Relaxed structures: R-3m MgAl2Se4(0001) on P213 RuSi(100)

5 cells of MgAl2Se4(0001) on 3 of RuSi(100), with [10-10] along [011]; the film is strained by +3.0% and −0.9% in the plane and −0.2% along its normal. The learned potential PET-MAD placed the film on the substrate, for up to three pairs of terminations. DFT then relaxed up to 6 Å on each side of the interface, with the rest of the substrate held and the rest of the film rigid, and the same atoms of each slab alone.

The interface (20 Al, 10 Mg, 60 Ru, 40 Se and 60 Si atoms), relaxed in r2SCAN+rVV10:
190
Lattice="4.7012 4.7012 0 -9.4023 4.7012 0 0 0 60.48" pbc="T T F"
Ru 0.489 2.013 6.91
Si -1.817 2.802 6.941
Ru -4.212 6.714 6.91
Ru 0.489 6.714 6.91
Si -6.518 7.503 6.941
Si -1.817 7.503 6.941
Si -4.279 4.338 7.637
Si 0.423 4.338 7.637
Si -4.279 9.039 7.637
Ru -6.551 5.182 7.792
Ru -1.85 5.182 7.792
Ru 2.851 5.182 7.792
Si -0.424 1.938 9.131
Ru -2.861 2.915 9.125
Ru 1.84 2.915 9.125
Si -5.126 6.639 9.131
Si -0.424 6.639 9.131
Ru -2.861 7.616 9.125
Si -7.449 5.135 10.005
Si -2.748 5.135 10.005
Si 1.954 5.135 10.005
Ru -5.251 4.15 10.144
Ru -0.55 4.15 10.144
Ru -5.251 8.851 10.144
Ru 0.548 1.786 11.364
Ru -4.153 6.488 11.364
Ru 0.548 6.488 11.364
Si -1.935 2.766 11.516
Si 2.766 2.766 11.516
Si -1.935 7.467 11.516
Si -4.288 4.288 12.336
Si 0.413 4.288 12.336
Si -4.288 8.99 12.336
Ru -6.487 5.266 12.488
Ru -1.786 5.266 12.488
Ru 2.915 5.266 12.488
Ru -2.915 2.915 13.709
Ru 1.786 2.915 13.709
Ru -2.915 7.616 13.709
Si -0.413 1.938 13.861
Si -5.114 6.639 13.861
Si -0.413 6.639 13.861
Si -7.465 5.114 14.686
Si -2.763 5.114 14.686
Si 1.938 5.114 14.686
Ru -5.266 4.136 14.838
Ru -0.565 4.136 14.838
Ru 4.136 4.136 14.838
Ru 0.565 1.786 16.06
Ru -4.136 6.487 16.06
Ru 0.565 6.487 16.06
Si -1.938 2.763 16.212
Si 2.763 2.763 16.212
Si -1.938 7.465 16.212
Si -4.288 4.288 17.037
Si 0.413 4.288 17.037
Si -4.288 8.99 17.037
Ru -6.487 5.266 17.189
Ru -1.786 5.266 17.189
Ru 2.915 5.266 17.189
Ru -2.915 2.915 18.41
Ru 1.786 2.915 18.41
Ru -2.915 7.616 18.41
Si -0.413 1.938 18.562
Si -5.114 6.639 18.562
Si -0.413 6.639 18.562
Si -7.465 5.114 19.388
Si -2.763 5.114 19.388
Si 1.938 5.114 19.388
Ru -5.266 4.136 19.54
Ru -0.565 4.136 19.54
Ru 4.136 4.136 19.54
Ru 0.565 1.786 20.761
Ru -4.136 6.487 20.761
Ru 0.565 6.487 20.761
Si -1.938 2.763 20.913
Si 2.763 2.763 20.913
Si -1.938 7.465 20.913
Si -4.288 4.288 21.738
Si 0.413 4.288 21.738
Si -4.288 8.99 21.738
Ru -6.487 5.266 21.89
Ru -1.786 5.266 21.89
Ru 2.915 5.266 21.89
Ru -2.915 2.915 23.111
Ru 1.786 2.915 23.111
Ru -2.915 7.616 23.111
Si -0.413 1.938 23.263
Si -5.114 6.639 23.263
Si -0.413 6.639 23.263
Si -7.468 5.11 24.097
Si -2.764 5.113 24.101
Si 1.928 5.118 24.099
Ru -5.25 4.135 24.226
Ru -0.556 4.136 24.237
Ru -5.255 8.839 24.222
Ru 0.55 1.791 25.436
Ru -4.143 6.486 25.443
Ru 0.542 6.497 25.446
Si -1.97 2.813 25.615
Si 2.754 2.789 25.582
Si -1.95 7.493 25.612
Si -4.297 4.304 26.514
Si 0.427 4.298 26.5
Ru -6.511 5.27 26.462
Ru -1.8 5.275 26.522
Ru 2.892 5.297 26.478
Si -4.291 8.989 26.48
Ru -2.922 2.849 27.803
Ru 1.862 2.821 27.76
Ru -2.888 7.534 27.79
Si -0.429 1.978 28.004
Si -5.141 6.705 28.033
Si -0.477 6.694 28.078
Si 1.828 5.132 28.625
Si -7.639 5.174 28.58
Si -2.863 5.118 28.684
Ru -0.452 4.278 28.813
Ru -5.287 4.434 28.846
Ru 4.157 4.395 28.832
Se 0.336 3.39 31.28
Se 4.256 4.264 31.348
Se -5.985 5.082 31.335
Se -3.296 2.377 31.43
Se -2.349 6.144 31.486
Al 2.624 2.651 32.237
Al -1.15 1.754 32.408
Al -0.167 5.519 32.449
Al -2.967 8.302 32.427
Al -3.874 4.528 32.485
Se 2.561 2.578 34.546
Se -1.166 1.641 34.696
Se -0.237 5.402 34.73
Se -3.069 8.252 34.712
Se -4.001 4.466 34.758
Mg -3.354 2.296 36.116
Mg 0.407 3.236 36.116
Mg 4.168 4.176 36.116
Mg -6.175 5.116 36.116
Mg -2.414 6.057 36.116
Se 1.058 1.064 37.538
Se -5.523 2.945 37.538
Se -1.762 3.885 37.538
Se 1.999 4.825 37.538
Se -4.583 6.706 37.538
Al 1.018 1.028 39.826
Al -5.563 2.908 39.826
Al -1.802 3.848 39.826
Al 1.959 4.788 39.826
Al -4.623 6.669 39.826
Se -3.386 2.268 40.862
Se 0.375 3.209 40.862
Se 4.136 4.149 40.862
Se -6.207 5.089 40.862
Se -2.446 6.029 40.862
Se 1.061 1.067 44.196
Se -5.521 2.948 44.196
Se -1.76 3.888 44.196
Se 2.001 4.828 44.196
Se -4.58 6.709 44.196
Al -3.341 2.307 45.232
Al 0.419 3.248 45.232
Al 4.18 4.188 45.232
Al -6.162 5.128 45.232
Al -2.401 6.068 45.232
Se -3.378 2.274 47.519
Se 0.383 3.214 47.519
Se 4.144 4.154 47.519
Se -6.199 5.095 47.519
Se -2.438 6.035 47.519
Mg 1.034 1.042 48.943
Mg -5.548 2.922 48.943
Mg -1.787 3.863 48.943
Mg 1.974 4.803 48.943
Mg -4.608 6.683 48.943
Se -1.137 1.688 50.364
Se 2.624 2.628 50.364
Se -3.958 4.509 50.364
Se -0.196 5.449 50.364
Se -3.017 8.27 50.364
Al -1.217 1.601 52.648
Al -4.037 4.422 52.648
Al -0.277 5.362 52.648
Al -6.858 7.243 52.648
Al -3.097 8.183 52.648
Se 0.962 0.962 53.69
Se -5.62 2.843 53.69
Se -1.859 3.783 53.69
Se 1.902 4.723 53.69
Se -4.68 6.604 53.69

The strained slab of R-3m MgAl2Se4(0001) alone (20 Al, 10 Mg and 40 Se atoms), relaxed in r2SCAN+rVV10:
70
Lattice="4.7012 4.7012 0 -9.4023 4.7012 0 0 0 35.84" pbc="T T F"
Se -3.243 2.395 6.761
Se 0.517 3.335 6.762
Se -6.065 5.215 6.762
Se -2.304 6.154 6.761
Se -5.123 8.976 6.762
Al -1.062 1.753 7.803
Al -3.883 4.573 7.803
Al -0.122 5.514 7.803
Al -6.704 7.394 7.802
Al -2.942 8.334 7.803
Se -1.15 1.673 10.087
Se 2.611 2.613 10.086
Se -3.971 4.493 10.087
Se -0.21 5.434 10.087
Se -3.03 8.254 10.087
Mg -3.325 2.322 11.506
Mg 0.437 3.263 11.506
Mg 4.197 4.203 11.506
Mg -6.145 5.143 11.506
Mg -2.384 6.083 11.506
Se 1.088 1.091 12.928
Se -5.494 2.972 12.928
Se -1.733 3.912 12.928
Se 2.028 4.852 12.928
Se -4.554 6.733 12.928
Al 1.048 1.054 15.216
Al -5.534 2.935 15.216
Al -1.773 3.875 15.216
Al 1.988 4.815 15.216
Al -4.594 6.696 15.216
Se -3.357 2.295 16.251
Se 0.404 3.236 16.251
Se 4.165 4.176 16.251
Se -6.177 5.116 16.251
Se -2.416 6.056 16.251
Se 1.09 1.094 19.585
Se -5.491 2.975 19.585
Se -1.73 3.915 19.585
Se 2.031 4.855 19.585
Se -4.551 6.736 19.585
Al -3.312 2.334 20.621
Al 0.449 3.275 20.621
Al 4.21 4.215 20.621
Al -6.133 5.155 20.621
Al -2.372 6.095 20.621
Se -3.349 2.301 22.909
Se 0.412 3.241 22.909
Se 4.173 4.181 22.909
Se -6.169 5.122 22.909
Se -2.408 6.062 22.909
Mg 1.063 1.069 24.333
Mg -5.518 2.949 24.333
Mg -1.757 3.89 24.333
Mg 2.003 4.83 24.333
Mg -4.578 6.71 24.333
Se -1.107 1.715 25.753
Se 2.654 2.655 25.753
Se -3.928 4.536 25.753
Se -0.167 5.476 25.753
Se -2.988 8.296 25.753
Al -1.187 1.628 28.038
Al -4.008 4.449 28.038
Al -0.247 5.389 28.038
Al -6.829 7.27 28.038
Al -3.068 8.21 28.038
Se -5.591 2.87 29.079
Se -1.83 3.81 29.079
Se 1.931 4.75 29.079
Se -8.411 5.69 29.079
Se -4.65 6.631 29.079
